Relaxed crystal structures

Cs2KMoF6 (Fm-3m), relaxed in r2SCAN:
{"group": "Fm-3m", "cell": {"a": 9.203}, "sites": [["Cs", "8c", 0.25, 0.25, 0.25], ["K", "4a", 0, 0, 0], ["Mo", "4b", 0.5, 0.5, 0.5], ["F", "24e", 0.2764, 0, 0]]}

Mn2FeMoO6 (R3), relaxed in r2SCAN:
{"group": "R3", "cell": {"a": 5.189, "c": 13.867}, "sites": [["Mn", "3a", 0, 0, 0.287], ["Mn", "3a", 0, 0, 0.7849], ["Fe", "3a", 0, 0, 0.5042], ["Mo", "3a", 0, 0, -0.0017], ["O", "9b", 0.0449, 0.3395, 0.0671], ["O", "9b", 0.3118, 0.2868, 0.9037]]}

Ca2FeMoO6 (P21/c), relaxed in r2SCAN:
{"group": "P2_1/n", "cell": {"a": 5.387, "b": 5.534, "c": 7.678, "beta": 90.13}, "sites": [["Ca", "4e", 0.9888, 0.0513, 0.2516], ["Fe", "2b", 0.5, 0, 0], ["Mo", "2c", 0.5, 0, 0.5], ["O", "4e", 0.0845, 0.4764, 0.2451], ["O", "4e", 0.709, 0.3006, 0.0428], ["O", "4e", 0.6962, 0.2881, 0.4545]]}

La2MnMoO6 (P21/c), relaxed in r2SCAN:
{"group": "P2_1/n", "cell": {"a": 5.643, "b": 5.824, "c": 7.959, "beta": 90.3}, "sites": [["La", "4e", 0.9845, 0.0542, 0.2522], ["Mn", "2b", 0.5, 0, 0], ["Mo", "2c", 0.5, 0, 0.5], ["O", "4e", 0.097, 0.4722, 0.2423], ["O", "4e", 0.7015, 0.3001, 0.0499], ["O", "4e", 0.6895, 0.2852, 0.4487]]}

Mn2ScMoO6 (P1), relaxed in r2SCAN:
{"group": "P1", "cell": {"a": 5.559, "b": 5.581, "c": 5.671, "alpha": 55.92, "beta": 56.32, "gamma": 56.15}, "sites": [["Mn", "1a", 0.287, 0.287, 0.287], ["Mn", "1a", 0.767, 0.8034, 0.7965], ["Sc", "1a", 0.4909, 0.5158, 0.505], ["Mo", "1a", 0.9802, 1.0131, 1.0067], ["O", "1a", 0.0776, 0.3701, 0.7601], ["O", "1a", 0.7086, 0.1143, 0.3827], ["O", "1a", 0.3529, 0.7345, 0.1243], ["O", "1a", 0.8776, 0.6313, 0.2162], ["O", "1a", 0.1989, 0.889, 0.6342], ["O", "1a", 0.6046, 0.2126, 0.89]]}

Ac2MnMoO6 (P21/c), relaxed in r2SCAN:
{"group": "P2_1/n", "cell": {"a": 5.804, "b": 5.825, "c": 8.096, "beta": 90.12}, "sites": [["Ac", "4e", 0.9912, 0.037, 0.2513], ["Mn", "2b", 0.5, 0, 0], ["Mo", "2c", 0.5, 0, 0.5], ["O", "4e", 0.0772, 0.485, 0.2417], ["O", "4e", 0.7153, 0.2885, 0.0411], ["O", "4e", 0.7037, 0.2751, 0.459]]}
